Relaxed point defects in HfZr3C2 (P-3m1)

Each is one defect in a periodic cell, named by the atoms that it adds and removes. Nearby atoms may have rearranged, and its site needn't be the most stable one. Unless it was free, the lattice is the bulk crystal's, which may come from another functional.

As in place of one C atom (AsC23Hf12Zr36), relaxed in r2SCAN:
72
Lattice="0 0 -10.8415 0 -11.467 0 -9.9307 5.7335 0" pbc="T T T"
Zr -3.331 -7.635 -9.557
Hf 0 -7.65 -9.614
Zr -4.946 -4.764 -9.557
Zr -1.653 -4.801 -9.557
Zr -6.599 -1.901 -9.557
Hf -3.306 -1.909 -9.614
Zr -8.278 0.932 -9.557
Zr -4.984 0.969 -9.557
Hf -6.625 3.825 -9.614
Zr -8.11 -4.682 -9.443
Zr 0 -2.103 -9.443
Zr -1.821 1.051 -9.443
Zr 0 -9.555 -6.703
Zr -4.97 -6.685 -6.704
Zr -1.657 -6.695 -6.704
Hf -6.611 -3.817 -6.652
Zr -3.304 -3.821 -6.704
Hf 0 -3.834 -6.652
Zr -8.274 -0.962 -6.704
Zr -4.961 -0.951 -6.704
Zr -1.656 -0.956 -6.703
Zr -6.627 1.913 -6.704
Hf -3.32 1.917 -6.652
Zr -8.274 4.777 -6.703
C -1.656 -8.598 -5.421
C -6.618 -5.734 -5.421
C -3.31 -5.734 -5.421
C 0 -5.734 -5.421
C -8.274 -2.865 -5.421
C -4.965 -2.867 -5.421
C -1.656 -2.869 -5.421
C -6.62 0 -5.421
C -3.312 0 -5.421
C 0 0 -5.421
C -8.274 2.865 -5.421
C -4.965 2.867 -5.421
Hf 0 -7.633 -4.189
Hf -3.32 -1.917 -4.189
Hf -6.611 3.817 -4.189
Zr -3.304 -7.646 -4.137
Zr -8.274 -4.777 -4.138
Zr -4.97 -4.782 -4.137
Zr -1.657 -4.772 -4.137
Zr -6.627 -1.913 -4.137
Zr 0 -1.912 -4.138
Zr -8.274 0.962 -4.137
Zr -4.961 0.951 -4.137
Zr -1.656 0.956 -4.138
Zr 0 -9.364 -1.398
Zr -1.821 -1.051 -1.398
Zr -8.11 4.682 -1.398
Zr -4.946 -6.703 -1.285
Zr -1.653 -6.666 -1.285
Zr -3.331 -3.832 -1.285
Zr -4.984 -0.969 -1.285
Zr -8.278 -0.932 -1.285
Zr -6.599 1.901 -1.285
Hf -6.625 -3.825 -1.227
Hf 0 -3.817 -1.227
Hf -3.306 1.909 -1.227
C -1.669 -8.576 0
C -6.593 -5.734 0
C -3.31 -5.734 0
C 0 -5.734 0
C -4.965 -2.867 0
C -1.669 -2.891 0
C -8.262 -2.843 0
C -6.62 0 0
C -3.338 0 0
As 0 0 0
C -8.262 2.843 0
C -4.965 2.867 0
